Relaxed structures from a DFT study of Ni on Hf's site in free-standing monolayer 1T-HfS2

They can include metastable forms and reference structures, such as a clean host or a free molecule. Learned potentials proposed many of the starting structures, and made any amorphous part.

A slab (Hf35NiS72, charge +2), relaxed in r2SCAN+rVV10:
108
Lattice="21.7999 0 0 -10.8999 18.8793 0 0 0 19" pbc="T T F"
S 1.024 1.144 7.96
S 9.072 1.058 7.993
S 12.731 1.058 7.993
S 20.775 1.143 7.962
S 7.234 4.181 8.03
S 10.902 4.195 8.022
S 14.569 4.18 8.032
S 5.441 7.34 8.034
S 9.077 7.347 8.036
S 12.726 7.347 8.036
S 16.362 7.339 8.034
S -3.643 10.489 8.033
S 0.001 10.485 8.027
S 3.646 10.49 8.034
S -5.481 13.629 8.037
S -1.827 13.627 7.999
S 1.83 13.627 8
S 5.484 13.629 8.039
S -3.66 16.782 8.022
S 0.002 16.789 7.986
S 3.662 16.781 8.024
S 5.334 0.976 8.112
S 16.469 0.975 8.114
S 3.548 4.15 8.079
S 18.255 4.148 8.081
S 0.001 4.29 8.126
S -1.811 7.355 8.059
S 1.814 7.355 8.059
S 7.277 10.511 8.06
S 10.901 10.519 8.071
S 14.525 10.51 8.058
S 9.104 13.705 8.114
S 12.698 13.704 8.112
S -7.289 16.849 8.158
S 7.291 16.849 8.161
S 10.901 16.949 8.284
Hf 7.329 0.014 9.423
Hf 10.901 -0.001 9.431
Hf 14.474 0.013 9.423
Hf 0.001 12.597 9.434
Hf -1.808 15.723 9.414
Hf 1.812 15.724 9.416
Hf 5.426 3.14 9.465
Hf 16.373 3.141 9.469
Hf 9.08 3.166 9.462
Hf 12.721 3.166 9.463
Hf -3.654 6.325 9.468
Hf 3.656 6.326 9.467
Hf 7.267 6.29 9.469
Hf 10.901 6.299 9.456
Hf 14.535 6.291 9.47
Hf 0.001 6.382 9.52
Hf 9.09 9.438 9.486
Hf 12.712 9.438 9.485
Hf -1.82 9.465 9.477
Hf 1.822 9.466 9.477
Hf 5.464 9.452 9.486
Hf 16.339 9.452 9.485
Hf -3.624 12.57 9.461
Hf 3.626 12.571 9.463
Hf 7.29 12.582 9.524
Hf 10.901 12.598 9.533
Hf 14.512 12.582 9.521
Hf -5.424 15.656 9.455
Hf 5.428 15.657 9.458
Hf -1.761 3.265 9.632
Hf 1.762 3.265 9.629
Hf -9.088 15.747 9.613
Hf 9.092 15.748 9.615
Ni 10.901 18.846 9.605
Hf -7.084 18.735 9.769
Hf 7.087 18.736 9.772
S 0.003 1.945 10.915
S 3.57 2.078 10.902
S 7.26 2.085 10.882
S 10.901 2.087 10.871
S 14.542 2.085 10.883
S 18.234 2.078 10.905
S 5.436 5.229 10.901
S 9.081 5.237 10.897
S 12.722 5.238 10.898
S 16.366 5.229 10.903
S -3.631 8.391 10.913
S 3.634 8.391 10.913
S 7.264 8.379 10.911
S 10.902 8.377 10.914
S 14.538 8.379 10.91
S 0.001 8.46 10.942
S -5.438 11.541 10.918
S 5.44 11.541 10.92
S 9.083 11.529 10.949
S 12.721 11.529 10.948
S -1.812 11.566 10.9
S 1.814 11.566 10.901
S -3.61 14.688 10.891
S 0 14.697 10.864
S 3.612 14.688 10.893
S -1.81 17.829 10.868
S 1.811 17.83 10.869
S -9.218 17.969 10.877
S 9.222 17.97 10.878
S -1.801 5.298 10.987
S 1.804 5.297 10.987
S -7.232 14.689 10.97
S 7.235 14.69 10.973
S 10.902 14.675 11.025
S -5.343 17.766 11.038
S 5.345 17.767 11.04

A slab (Hf35NiS72, charge +2), relaxed in r2SCAN+rVV10:
108
Lattice="21.7999 0 0 -10.8999 18.8793 0 0 0 19" pbc="T T F"
S 16.372 1.081 7.863
S 3.614 16.776 7.941
S 9.068 1.057 8.044
S 12.729 1.061 7.992
S 20.279 1.075 8.046
S 3.665 4.215 8.05
S 14.562 4.214 8.036
S 18.2 4.225 8.007
S 0.061 4.252 8.028
S 3.635 10.463 8.04
S 1.79 13.623 8.001
S 5.463 13.565 8.009
S 7.311 16.655 7.958
S -0.035 16.787 8.01
S 1.779 1.065 8.143
S 5.413 1.059 8.086
S 7.284 4.207 8.068
S 10.919 4.21 8.058
S 5.469 7.334 8.064
S 9.108 7.345 8.101
S -1.814 7.367 8.063
S 1.831 7.353 8.056
S 12.734 7.362 8.111
S 16.355 7.371 8.094
S 7.287 10.437 8.071
S -3.662 10.513 8.104
S -0.021 10.493 8.05
S 9.107 13.525 8.07
S -1.863 13.644 8.063
S -3.701 16.794 8.088
S 10.918 10.5 8.163
S 14.51 10.537 8.159
S -5.516 13.67 8.157
S -7.414 16.776 8.234
S 12.669 13.763 8.277
S 10.674 17.123 8.641
Hf 18.153 0.038 9.147
Hf 5.385 15.721 9.341
Hf 10.902 0.01 9.446
Hf 14.531 -0.001 9.391
Hf -1.771 3.186 9.403
Hf 16.385 3.168 9.433
Hf 3.595 12.576 9.431
Hf 1.791 15.728 9.411
Hf 7.27 0.028 9.512
Ni 0.172 0.298 9.5
Hf 12.741 3.145 9.463
Hf 1.864 3.227 9.499
Hf 5.475 3.171 9.516
Hf 9.104 3.152 9.491
Hf -3.609 6.311 9.491
Hf 0.011 6.328 9.486
Hf 3.645 6.311 9.502
Hf 7.286 6.284 9.522
Hf 10.918 6.275 9.533
Hf 14.55 6.291 9.521
Hf 5.425 9.394 9.503
Hf -1.821 9.461 9.512
Hf 1.802 9.452 9.482
Hf 7.187 12.445 9.504
Hf -3.646 12.606 9.54
Hf -0.022 12.592 9.471
Hf 8.903 15.419 9.506
Hf -1.825 15.745 9.483
Hf 3.644 0.057 9.597
Hf -5.441 9.445 9.557
Hf 9.095 9.399 9.572
Hf 12.726 9.413 9.591
Hf -7.265 12.582 9.61
Hf -5.448 15.773 9.568
Hf 10.923 12.523 9.665
Hf -9.043 15.738 9.852
S 9.491 17.807 10.362
S 5.587 17.854 10.725
S 18.237 1.966 10.766
S 14.598 2.057 10.845
S 3.635 14.705 10.84
S 1.872 17.834 10.843
S 0.034 2.073 10.856
S 7.288 2.111 10.94
S 10.938 2.083 10.899
S -1.788 5.216 10.916
S 12.75 5.207 10.94
S 16.396 5.19 10.915
S 5.454 5.261 10.947
S 0.003 8.41 10.935
S 3.618 8.401 10.94
S 5.396 11.528 10.934
S -1.811 11.561 10.946
S 1.809 11.56 10.903
S 7.158 14.648 10.939
S 0.01 14.708 10.892
S -1.792 17.848 10.909
S 3.652 2.177 10.972
S 9.1 5.227 10.954
S 1.819 5.278 10.951
S -3.617 8.381 10.959
S 7.246 8.378 10.964
S 10.905 8.36 11.002
S 14.558 8.363 10.992
S 9.02 11.51 10.997
S -5.445 11.554 11.01
S -3.631 14.717 10.966
S 10.772 14.657 11.047
S -5.441 17.873 10.994
S -9.209 18.099 10.955
S 12.724 11.517 11.062
S -7.249 14.719 11.137

A slab (Hf35NiS72, charge +2), relaxed in r2SCAN+rVV10:
108
Lattice="21.7999 0 0 -10.8999 18.8793 0 0 0 19" pbc="T T F"
S 3.62 4.189 7.945
S 10.638 15.949 7.889
S 5.387 1.016 7.999
S 9.071 1.041 8.04
S -0.041 4.206 7.954
S 7.262 4.206 8.012
S 18.13 4.184 8.03
S 5.452 7.35 8
S -1.856 7.354 8.015
S 1.811 7.353 7.98
S -0.021 10.508 8.034
S 3.634 10.522 8.05
S 9.594 14.124 7.973
S -3.656 16.767 8.048
S 12.737 1.038 8.097
S 16.389 1.018 8.125
S 10.9 4.212 8.059
S 14.527 4.196 8.083
S 16.332 7.349 8.082
S 9.083 7.389 8.067
S 12.713 7.362 8.088
S -3.657 10.494 8.089
S 14.544 10.497 8.144
S 10.905 10.56 8.145
S -5.463 13.605 8.121
S -1.831 13.639 8.075
S 1.813 13.67 8.076
S -7.347 16.729 8.072
S 0.005 16.781 8.088
S 1.543 0.918 8.17
S 7.256 10.613 8.155
S 5.524 13.638 8.211
S 12.817 13.556 8.183
S 3.667 16.778 8.156
S 20.157 0.93 8.252
S 7.307 16.76 8.281
Hf 1.805 3.167 9.348
Hf 5.431 3.132 9.415
Hf 19.952 3.191 9.425
Hf -0.016 6.303 9.385
Hf 3.612 6.275 9.412
Hf 1.792 9.438 9.435
Hf 5.411 9.371 9.447
Hf 7.236 0.006 9.459
Hf 10.876 0.013 9.505
Hf 9.067 3.147 9.459
Hf 12.699 3.154 9.511
Hf 16.336 3.151 9.526
Hf 7.267 6.281 9.472
Hf 10.887 6.297 9.508
Hf 14.526 6.282 9.526
Hf 18.151 6.302 9.477
Hf -1.82 9.437 9.478
Hf 9.083 9.45 9.53
Hf 12.736 9.41 9.543
Hf -3.626 12.583 9.537
Hf -0.036 12.59 9.498
Hf 3.537 12.605 9.498
Hf -5.437 15.733 9.485
Hf -1.824 15.744 9.512
Hf -7.314 18.866 9.464
Hf 14.517 0.018 9.572
Hf 18.154 0.028 9.615
Ni -0.019 0.199 9.627
Hf -5.439 9.427 9.551
Hf -7.209 12.554 9.639
Hf 12.75 15.664 9.588
Hf 1.796 15.758 9.564
Hf 5.423 15.76 9.635
Hf 11.023 12.57 9.662
Hf 7.04 12.478 9.803
Hf 9.06 15.806 9.877
S -9.313 17.917 10.744
S 0.004 2.077 10.827
S 3.582 2.112 10.834
S 1.782 5.207 10.838
S 7.219 2.104 10.876
S 10.864 2.112 10.927
S -1.778 5.228 10.889
S 5.408 5.23 10.854
S 9.052 5.242 10.914
S 12.695 5.249 10.949
S 16.363 5.251 10.945
S -3.599 8.356 10.945
S 0.008 8.362 10.877
S 3.605 8.356 10.875
S 7.232 8.385 10.913
S -1.796 11.519 10.947
S 1.797 11.511 10.924
S -3.652 14.704 10.949
S -5.509 17.849 10.902
S -1.862 17.851 10.922
S 9.316 18.027 10.919
S 14.523 2.122 10.968
S 18.19 2.161 10.96
S 10.878 8.397 10.962
S 14.533 8.375 10.981
S -5.382 11.503 11.025
S 9.087 11.607 10.952
S -7.259 14.714 11.008
S -0.029 14.679 10.955
S 3.59 14.663 11.002
S 1.789 17.851 10.979
S 5.32 11.452 11.061
S 12.763 11.503 11.059
S 7.261 14.646 11.101
S 10.959 14.669 11.111
S 5.452 17.862 11.056

A slab (Hf35NiS72, charge +2, net moment 2 μB), relaxed in r2SCAN+rVV10:
108
Lattice="21.7999 0 0 -10.8999 18.8793 0 0 0 19" pbc="T T F"
S 10.633 15.925 7.887
S 5.387 1.037 8.024
S 9.586 14.097 7.975
S 9.071 1.043 8.072
S 12.738 1.039 8.138
S -0.043 4.196 8.137
S 3.567 4.18 8.068
S 7.249 4.2 8.056
S 10.903 4.203 8.098
S 14.547 4.189 8.143
S -1.831 7.337 8.128
S 1.783 7.342 8.084
S 5.441 7.344 8.051
S 12.725 7.346 8.126
S 16.353 7.333 8.15
S 9.084 7.376 8.098
S -3.641 10.481 8.141
S -0.022 10.5 8.106
S 3.62 10.518 8.097
S -5.452 13.594 8.136
S -1.827 13.634 8.115
S 1.807 13.667 8.119
S -7.334 16.72 8.062
S -3.647 16.768 8.066
S 0.005 16.781 8.121
S 1.565 1.003 8.181
S 16.381 1.039 8.17
S 18.183 4.173 8.17
S 10.911 10.541 8.159
S 14.554 10.48 8.168
S 7.258 10.609 8.173
S 12.816 13.539 8.174
S 5.512 13.635 8.234
S 3.662 16.783 8.187
S 20.121 1.004 8.26
S 7.301 16.753 8.289
Hf -7.36 18.868 9.438
Hf 7.221 0.007 9.482
Hf 10.879 0.012 9.54
Hf 5.409 3.134 9.466
Hf 9.061 3.143 9.496
Hf 3.597 6.26 9.492
Hf 7.26 6.282 9.509
Hf 10.89 6.291 9.543
Hf 1.797 9.436 9.514
Hf 5.407 9.372 9.482
Hf 9.083 9.449 9.55
Hf 3.544 12.611 9.538
Hf -5.442 15.74 9.493
Hf -1.825 15.746 9.544
Hf 14.537 0.016 9.617
Hf 18.201 0.03 9.606
Hf -1.792 3.136 9.645
Hf 1.758 3.124 9.57
Hf 12.707 3.147 9.555
Hf 16.36 3.147 9.603
Hf -0.012 6.293 9.562
Hf 14.537 6.277 9.582
Hf 18.172 6.279 9.583
Hf -5.43 9.416 9.597
Hf -1.819 9.433 9.562
Hf 12.739 9.407 9.568
Hf -7.206 12.549 9.644
Hf -3.625 12.585 9.574
Hf -0.032 12.591 9.553
Hf 12.753 15.657 9.57
Hf 1.801 15.76 9.602
Ni -0.019 0.29 9.677
Hf 11.021 12.566 9.662
Hf 5.432 15.769 9.659
Hf 7.049 12.484 9.812
Hf 9.073 15.804 9.88
S -9.328 17.896 10.719
S 3.618 2.051 10.922
S 7.221 2.094 10.915
S 5.428 5.227 10.917
S 3.631 8.381 10.941
S 7.242 8.389 10.944
S -5.526 17.845 10.901
S 9.325 18.022 10.923
S 10.86 2.107 10.966
S 14.516 2.113 11.024
S 9.054 5.238 10.95
S 12.692 5.244 10.993
S 16.349 5.247 11.028
S -1.805 5.27 11.036
S 1.829 5.26 10.98
S -3.611 8.38 11.023
S 0.014 8.402 10.987
S 10.879 8.395 10.988
S 14.529 8.378 11.024
S -1.802 11.536 11.006
S 1.805 11.528 10.982
S 9.095 11.603 10.967
S -7.264 14.712 11.006
S -3.659 14.711 10.974
S -0.03 14.689 10.995
S 3.597 14.668 11.036
S -1.87 17.853 10.95
S 1.786 17.851 11.016
S 18.164 2.106 11.06
S 0.019 2.171 11.094
S -5.392 11.511 11.053
S 5.337 11.464 11.088
S 12.765 11.504 11.068
S 7.274 14.646 11.113
S 10.97 14.66 11.11
S 5.465 17.858 11.074

A slab (Hf35NiS72, charge +2, net moment 2 μB), relaxed in r2SCAN+rVV10:
108
Lattice="21.7999 0 0 -10.8999 18.8793 0 0 0 19" pbc="T T F"
S 5.41 1.032 8.036
S 3.597 4.165 8.049
S 7.257 4.185 8.04
S 9.079 7.335 8.046
S 10.897 10.487 8.044
S 12.704 13.662 8.039
S -7.276 16.779 8.044
S 1.639 0.949 8.145
S 9.075 1.033 8.05
S 12.73 1.034 8.069
S 16.385 1.033 8.075
S -0.009 4.185 8.076
S 10.903 4.184 8.051
S 14.542 4.182 8.067
S 18.189 4.163 8.075
S -1.815 7.323 8.091
S 1.801 7.326 8.082
S 5.43 7.331 8.058
S 12.721 7.332 8.054
S 16.363 7.325 8.075
S -3.63 10.477 8.076
S -0.004 10.476 8.084
S 3.623 10.484 8.078
S 7.258 10.496 8.059
S 14.536 10.49 8.056
S -5.454 13.634 8.058
S -1.818 13.625 8.07
S 1.817 13.629 8.081
S 5.448 13.641 8.08
S 9.085 13.667 8.05
S -3.643 16.772 8.055
S 0.002 16.77 8.069
S 3.643 16.776 8.085
S 7.264 16.783 8.075
S 10.89 16.971 8.142
S 20.14 0.949 8.162
Hf 1.793 3.104 9.5
Hf 5.431 3.13 9.47
Hf 9.075 3.137 9.477
Hf 12.718 3.138 9.497
Hf 16.362 3.13 9.509
Hf 20.001 3.102 9.517
Hf -0.004 6.268 9.531
Hf 3.622 6.272 9.5
Hf 7.259 6.282 9.479
Hf 10.897 6.286 9.486
Hf 14.534 6.283 9.5
Hf 18.171 6.271 9.522
Hf -1.819 9.427 9.525
Hf 1.812 9.427 9.521
Hf 5.447 9.433 9.5
Hf 9.081 9.437 9.481
Hf 12.713 9.438 9.482
Hf 16.347 9.433 9.505
Hf -3.64 12.582 9.505
Hf -0.003 12.579 9.515
Hf 3.634 12.582 9.519
Hf 7.272 12.594 9.5
Hf 10.897 12.597 9.474
Hf 14.522 12.594 9.486
Hf -5.469 15.734 9.492
Hf -1.825 15.728 9.501
Hf 1.818 15.728 9.518
Hf 5.462 15.734 9.526
Hf 9.102 15.764 9.5
Hf 12.691 15.764 9.479
Hf -7.313 18.871 9.482
Hf -3.653 18.871 9.48
Hf -0.003 18.872 9.497
Hf 3.647 18.873 9.515
Hf 7.307 18.872 9.52
Ni 10.897 18.872 9.5
S -9.247 17.915 10.837
S 0.002 1.893 10.855
S 3.63 2.082 10.924
S 7.25 2.089 10.911
S 10.89 2.094 10.926
S 14.536 2.092 10.943
S 5.445 5.222 10.918
S 9.075 5.234 10.917
S 12.71 5.237 10.931
S 16.348 5.23 10.946
S 3.636 8.368 10.942
S 7.269 8.379 10.922
S 10.896 8.387 10.92
S 14.523 8.387 10.932
S -5.469 11.541 10.933
S 5.462 11.533 10.941
S 9.091 11.538 10.92
S 12.708 11.542 10.916
S -7.297 14.705 10.926
S -3.648 14.685 10.934
S -0.009 14.682 10.947
S 7.296 14.7 10.949
S 10.903 14.682 10.924
S -5.489 17.833 10.925
S -1.837 17.833 10.927
S 1.818 17.832 10.945
S 9.253 17.915 10.857
S 18.171 2.087 10.956
S -1.81 5.2 10.964
S 1.81 5.197 10.952
S -3.642 8.375 10.952
S -0.002 8.376 10.961
S -1.826 11.534 10.951
S 1.815 11.529 10.954
S 3.635 14.68 10.956
S 5.481 17.832 10.961

A slab (Hf35NiS72), relaxed in r2SCAN+rVV10:
108
Lattice="21.7999 0 0 -10.8999 18.8793 0 0 0 19" pbc="T T F"
S 7.257 4.189 8.048
S 10.899 4.189 8.042
S 14.542 4.191 8.046
S 9.078 7.344 8.042
S 12.722 7.345 8.042
S 10.9 10.499 8.045
S 5.414 1.036 8.06
S 9.071 1.035 8.062
S 12.727 1.035 8.061
S 16.385 1.036 8.057
S 0.001 4.193 8.076
S 3.604 4.171 8.061
S 18.198 4.171 8.059
S -1.808 7.335 8.084
S 1.809 7.335 8.085
S 5.432 7.338 8.062
S 16.367 7.339 8.061
S -3.626 10.492 8.081
S 0 10.488 8.089
S 3.626 10.492 8.08
S 7.261 10.504 8.059
S 14.54 10.505 8.06
S -5.451 13.646 8.082
S -1.817 13.636 8.089
S 1.817 13.635 8.088
S 5.451 13.645 8.08
S 9.091 13.676 8.057
S 12.71 13.674 8.057
S -7.267 16.783 8.075
S -3.642 16.779 8.084
S 0 16.774 8.081
S 3.642 16.778 8.081
S 7.27 16.783 8.074
S 1.653 0.954 8.161
S 20.146 0.956 8.159
S 10.9 16.972 8.162
Ni -0.001 0 9.507
Hf 3.588 0 9.508
Hf 7.249 0 9.505
Hf 10.901 0 9.501
Hf 14.553 0.001 9.503
Hf 18.212 0.002 9.505
Hf -1.793 3.105 9.51
Hf 1.792 3.107 9.508
Hf 5.433 3.137 9.487
Hf 9.078 3.145 9.48
Hf 12.721 3.144 9.478
Hf 16.365 3.139 9.481
Hf -3.623 6.277 9.503
Hf 0 6.275 9.526
Hf 3.624 6.277 9.507
Hf 7.262 6.289 9.479
Hf 10.9 6.293 9.471
Hf 14.537 6.29 9.479
Hf -5.449 9.439 9.5
Hf -1.816 9.434 9.523
Hf 1.816 9.434 9.523
Hf 5.45 9.44 9.5
Hf 9.084 9.444 9.478
Hf 12.716 9.446 9.478
Hf -7.274 12.602 9.502
Hf -3.637 12.59 9.523
Hf 0 12.586 9.528
Hf 3.638 12.589 9.522
Hf 7.277 12.603 9.499
Hf 10.899 12.604 9.482
Hf -5.467 15.743 9.524
Hf -1.822 15.735 9.523
Hf 1.821 15.735 9.522
Hf 5.463 15.742 9.521
Hf 9.103 15.775 9.511
Hf 12.693 15.768 9.507
S 0.001 1.908 10.856
S 3.634 2.097 10.94
S 7.26 2.101 10.924
S 10.9 2.105 10.921
S 14.541 2.102 10.921
S 18.166 2.098 10.937
S 5.451 5.237 10.925
S 9.084 5.245 10.912
S 12.716 5.245 10.911
S 16.35 5.236 10.922
S -3.639 8.377 10.942
S 3.64 8.377 10.943
S 7.273 8.388 10.92
S 10.9 8.39 10.911
S 14.527 8.387 10.92
S -5.465 11.54 10.941
S 5.466 11.54 10.94
S 9.09 11.542 10.92
S 12.71 11.541 10.92
S 10.9 14.683 10.937
S -1.826 17.843 10.943
S 1.826 17.843 10.942
S 5.483 17.842 10.949
S -9.249 17.925 10.852
S 9.247 17.927 10.855
S -1.811 5.209 10.952
S 1.81 5.208 10.954
S 0 8.383 10.958
S -1.821 11.535 10.958
S 1.821 11.535 10.958
S -7.293 14.706 10.951
S -3.64 14.688 10.957
S 0 14.689 10.958
S 3.641 14.688 10.955
S 7.293 14.706 10.95
S -5.483 17.842 10.953

A slab (Hf35NiS72, net moment 2 μB), relaxed in r2SCAN+rVV10:
108
Lattice="21.7999 0 0 -10.8999 18.8793 0 0 0 19" pbc="T T F"
S 19.991 1.043 7.939
S 12.706 1.04 8.048
S 16.325 1.049 7.985
S 0.032 4.193 8.016
S 10.882 4.196 8.049
S 14.511 4.207 8.016
S 18.153 4.215 7.985
S 12.707 7.356 8.049
S 16.351 7.354 8.047
S 7.284 16.754 8.018
S 5.394 1.011 8.122
S 9.064 1.037 8.077
S 3.613 4.16 8.069
S 7.248 4.185 8.068
S -1.809 7.344 8.053
S 1.817 7.335 8.066
S 5.435 7.337 8.067
S 9.072 7.348 8.059
S -3.63 10.499 8.08
S 0.002 10.489 8.077
S 3.631 10.489 8.073
S 7.264 10.503 8.068
S 10.899 10.509 8.069
S 14.533 10.51 8.077
S -1.82 13.636 8.097
S 1.817 13.632 8.078
S 5.455 13.638 8.068
S -5.449 13.654 8.115
S 9.103 13.669 8.071
S 12.72 13.701 8.123
S -3.65 16.77 8.114
S -0.008 16.772 8.08
S 3.635 16.772 8.055
S 1.692 0.924 8.183
S -7.272 16.784 8.164
S 10.944 16.95 8.184
Hf 18.241 0.029 9.356
Hf 16.359 3.141 9.417
Hf 19.994 3.066 9.355
Ni -0.001 0 9.5
Hf 7.239 -0.001 9.529
Hf 10.9 -0.001 9.503
Hf 14.561 0 9.476
Hf 1.764 3.056 9.499
Hf 5.417 3.122 9.506
Hf 9.07 3.142 9.497
Hf 12.716 3.143 9.467
Hf -3.62 6.268 9.474
Hf -0.005 6.253 9.495
Hf 3.614 6.259 9.501
Hf 7.253 6.287 9.494
Hf 10.895 6.296 9.484
Hf 14.536 6.294 9.467
Hf -5.45 9.439 9.503
Hf -1.813 9.426 9.508
Hf 1.818 9.424 9.511
Hf 5.45 9.439 9.503
Hf 9.081 9.454 9.495
Hf 12.713 9.452 9.498
Hf -7.28 12.609 9.53
Hf -3.636 12.584 9.538
Hf 0.005 12.582 9.522
Hf 3.647 12.591 9.513
Hf 7.287 12.62 9.504
Hf 10.904 12.625 9.508
Hf -1.817 15.735 9.539
Hf 1.829 15.736 9.509
Hf 5.481 15.756 9.498
Hf 9.135 15.823 9.502
Hf -5.46 15.738 9.587
Hf -9.095 15.811 9.647
Hf -7.341 18.848 9.646
S -0.045 1.927 10.816
S 18.172 2.094 10.839
S 9.207 17.954 10.818
S 7.264 2.105 10.95
S 10.907 2.106 10.926
S 14.551 2.108 10.89
S -1.821 5.177 10.88
S 1.796 5.208 10.932
S 5.444 5.24 10.937
S 9.082 5.246 10.928
S 12.72 5.242 10.909
S 16.349 5.223 10.89
S -3.634 8.367 10.927
S 0 8.368 10.936
S 3.636 8.374 10.938
S 7.269 8.389 10.933
S 10.897 8.389 10.929
S 14.53 8.379 10.926
S 1.828 11.53 10.948
S 5.464 11.541 10.939
S 9.083 11.543 10.939
S 3.652 14.694 10.938
S 7.287 14.718 10.935
S 1.836 17.842 10.929
S 5.506 17.867 10.881
S 3.615 2.124 10.984
S -5.452 11.524 10.958
S -1.807 11.522 10.957
S 12.708 11.535 10.951
S -7.254 14.663 11.018
S -3.612 14.671 10.989
S 0.017 14.682 10.958
S 10.868 14.685 10.986
S -5.427 17.829 11.018
S -1.807 17.838 10.958
S -9.093 17.835 11.061

A slab (Hf35NiS72, net moment 2 μB), relaxed in r2SCAN+rVV10:
108
Lattice="21.7999 0 0 -10.8999 18.8793 0 0 0 19" pbc="T T F"
S 1.825 0.914 7.906
S -0.121 4.249 7.942
S 3.669 4.204 7.878
S 5.476 1.016 8.001
S 7.268 4.178 8.024
S 5.445 7.334 8.024
S -1.865 7.368 8.028
S 1.825 7.367 7.984
S -3.646 10.497 8.049
S 0.007 10.508 8.032
S 3.65 10.51 8.046
S -7.26 16.714 8.014
S -3.618 16.759 8.048
S 9.11 1.034 8.062
S 12.766 1.042 8.115
S 10.906 4.182 8.077
S 14.535 4.18 8.124
S 18.076 4.214 8.055
S 9.081 7.33 8.056
S 12.709 7.328 8.081
S 16.315 7.346 8.062
S 7.269 10.49 8.067
S 10.895 10.475 8.069
S 14.526 10.472 8.06
S -5.443 13.621 8.055
S -1.802 13.639 8.056
S 12.723 13.594 8.063
S 1.845 13.654 8.077
S 5.48 13.677 8.104
S 9.083 13.651 8.111
S 10.904 16.672 8.053
S 0.033 16.781 8.082
S 3.691 16.798 8.137
S 7.316 16.917 8.241
S 16.492 1.013 8.254
S 20.404 1.065 8.637
Hf 1.843 3.091 9.099
Hf 5.438 3.096 9.415
Hf 0.027 6.324 9.387
Hf 3.623 6.278 9.438
Hf -7.353 18.843 9.385
Hf 9.071 3.127 9.486
Hf 12.698 3.146 9.54
Hf -1.963 3.4 9.499
Hf 7.247 6.274 9.466
Hf 10.877 6.292 9.51
Hf 14.503 6.299 9.54
Hf -3.699 6.406 9.499
Hf 5.461 9.44 9.482
Hf 9.078 9.435 9.5
Hf 12.704 9.444 9.51
Hf -5.48 9.491 9.5
Hf -1.807 9.468 9.459
Hf 1.825 9.455 9.46
Hf -7.283 12.613 9.5
Hf -3.632 12.598 9.49
Hf 0.012 12.605 9.49
Hf 3.655 12.587 9.515
Hf 7.306 12.602 9.531
Hf 10.907 12.591 9.504
Hf -5.459 15.729 9.497
Hf -1.812 15.735 9.5
Hf 1.842 15.739 9.534
Hf -9.101 15.762 9.5
Ni 11.141 18.456 9.5
Hf -3.668 18.853 9.47
Hf -0.008 18.869 9.519
Hf 14.55 0.001 9.562
Hf 16.309 3.138 9.612
Hf 5.499 15.717 9.585
Hf 9.156 15.788 9.615
Hf 7.3 18.828 9.901
S -0.226 1.741 10.363
S 1.775 5.103 10.746
S 3.49 2.122 10.759
S 7.214 2.093 10.897
S 5.405 5.202 10.863
S 9.051 5.228 10.923
S -1.788 5.33 10.943
S 3.613 8.344 10.885
S -3.621 8.422 10.937
S 0.01 8.381 10.876
S 7.249 8.361 10.919
S 10.887 8.379 10.944
S -5.433 11.535 10.94
S -1.802 11.536 10.918
S 1.824 11.524 10.923
S 5.448 11.506 10.939
S 12.724 11.524 10.946
S -7.236 14.657 10.938
S -3.62 14.681 10.931
S 0.01 14.679 10.944
S -8.993 17.772 10.947
S -5.466 17.838 10.89
S -1.82 17.829 10.933
S 10.872 2.094 10.954
S 14.507 2.102 11.015
S 12.695 5.247 10.968
S 16.351 5.299 10.971
S 14.531 8.405 10.95
S 9.094 11.511 10.953
S 7.281 14.644 11
S 10.953 14.643 10.986
S 3.646 14.674 10.976
S 1.825 17.83 10.976
S 18.179 2.229 11.056
S 5.424 17.803 11.122
S 9.195 17.755 11.094
